Relaxed structures: GaP/Al0.8125Ga0.1875As0.1875P0.8125 on GaP(001)

Each layer is strained to the substrate's lattice, and an alloy is one quasirandom cell.

Bulk Al0.8125Ga0.1875As0.1875P0.8125, strained in its (001) plane (Al0.8125Ga0.1875As0.1875P0.8125), relaxed in r2SCAN+rVV10:
{"group": "Pm", "cell": {"a": 7.686, "b": 7.686, "c": 11.109, "beta": 90.0}, "sites": [["Al", "1a", 0.994, 0, 0.5602], ["Al", "1a", 0.9944, 0, 0.0593], ["Al", "1b", 0.5064, 0.5, 0.0605], ["Al", "1b", 0.9937, 0.5, 0.0603], ["Al", "1b", 0.999, 0.5, 0.5635], ["Al", "2c", 0.2501, 0.2501, 0.3189], ["Al", "2c", 0.2505, 0.2552, 0.8152], ["Al", "2c", 0.7496, 0.2507, 0.3115], ["Al", "2c", 0.7496, 0.2501, 0.8106], ["As", "1a", 0.2496, 0, 0.1875], ["As", "1a", 0.2497, 0, 0.6875], ["As", "1b", 0.2502, 0.5, 0.1874], ["Ga", "1a", 0.5053, 0, 0.0595], ["Ga", "1a", 0.5063, 0, 0.5606], ["Ga", "1b", 0.5015, 0.5, 0.5636], ["P", "1a", 0.75, 0, 0.1875], ["P", "1a", 0.7504, 0, 0.6876], ["P", "1b", 0.2503, 0.5, 0.6873], ["P", "1b", 0.7499, 0.5, 0.1878], ["P", "1b", 0.7501, 0.5, 0.6876], ["P", "2c", 0.5027, 0.2509, 0.9365], ["P", "2c", 0.5028, 0.2509, 0.4387], ["P", "2c", 0.9968, 0.251, 0.4384], ["P", "2c", 0.9975, 0.2508, 0.9362]]}

A superlattice of the two layers (20 Al, 5 As, 28 Ga and 43 P atoms), relaxed in r2SCAN:
96
Lattice="7.6863 0 0 0 7.6863 0 0 0 32.9696" pbc="T T T"
Ga 3.852 0 0.675
Ga 7.678 0 0.675
Ga 3.853 3.843 0.672
Ga 7.678 3.843 0.67
P 1.922 0 2.024
P 5.765 0 2.044
P 1.921 3.843 2.022
P 5.765 3.843 2.042
Ga 1.921 1.922 3.386
Ga 5.765 1.922 3.396
Ga 1.921 5.764 3.386
Ga 5.765 5.764 3.396
P 0.002 1.922 4.751
P 3.841 1.922 4.751
P 0.002 5.765 4.751
P 3.841 5.765 4.751
Ga 0.001 0 6.11
Ga 3.842 0 6.11
Ga 0.001 3.843 6.11
Ga 3.842 3.843 6.11
P 1.921 0 7.468
P 5.765 0 7.468
P 1.921 3.843 7.468
P 5.765 3.843 7.468
Ga 1.921 1.922 8.825
Ga 5.765 1.922 8.827
Ga 1.921 5.765 8.825
Ga 5.765 5.765 8.827
P 0.002 1.922 10.185
P 3.841 1.922 10.184
P 0.002 5.764 10.185
P 3.841 5.765 10.184
Ga 0.003 0 11.542
Ga 3.84 0 11.541
Ga 0.003 3.843 11.544
Ga 3.84 3.843 11.542
P 1.922 0 12.907
P 5.764 0 12.889
P 1.923 3.843 12.91
P 5.764 3.843 12.892
Ga 5.764 1.92 14.244
Ga 5.764 5.766 14.244
Ga 1.922 1.92 14.27
Ga 1.922 5.767 14.27
P 3.857 1.921 15.623
P 7.672 1.921 15.623
P 3.857 5.765 15.623
P 7.672 5.766 15.623
Ga 3.883 0 16.985
Al 7.641 0 16.986
Al 3.884 3.843 16.986
Al 7.646 3.843 16.985
As 1.917 0 18.407
P 5.763 0 18.404
As 1.923 3.843 18.403
P 5.764 3.843 18.391
Al 5.762 1.929 19.773
Al 5.762 5.757 19.773
Al 1.922 1.923 19.86
Al 1.922 5.763 19.86
P 3.866 1.93 21.184
P 7.66 1.931 21.183
P 3.866 5.757 21.184
P 7.66 5.756 21.183
Ga 3.891 0 22.537
Al 7.638 0 22.531
Ga 3.855 3.843 22.57
Al 7.678 3.843 22.571
As 1.918 0 23.946
P 5.767 0 23.946
P 1.923 3.843 23.943
P 5.766 3.843 23.946
Al 5.762 1.922 25.309
Al 5.762 5.764 25.309
Al 1.926 1.962 25.363
Al 1.926 5.724 25.363
P 3.865 1.93 26.708
P 7.666 1.929 26.703
P 3.865 5.756 26.708
P 7.666 5.757 26.703
Ga 3.883 0 28.071
Al 7.643 0 28.065
Al 3.895 3.843 28.086
Al 7.636 3.843 28.082
As 1.916 0 29.489
P 5.767 0 29.49
As 1.922 3.843 29.488
P 5.766 3.843 29.508
Al 1.923 1.922 30.946
Al 5.764 1.918 30.875
Al 1.923 5.764 30.946
Al 5.764 5.768 30.875
P 3.86 1.92 32.276
P 7.67 1.919 32.274
P 3.86 5.766 32.276
P 7.67 5.767 32.274
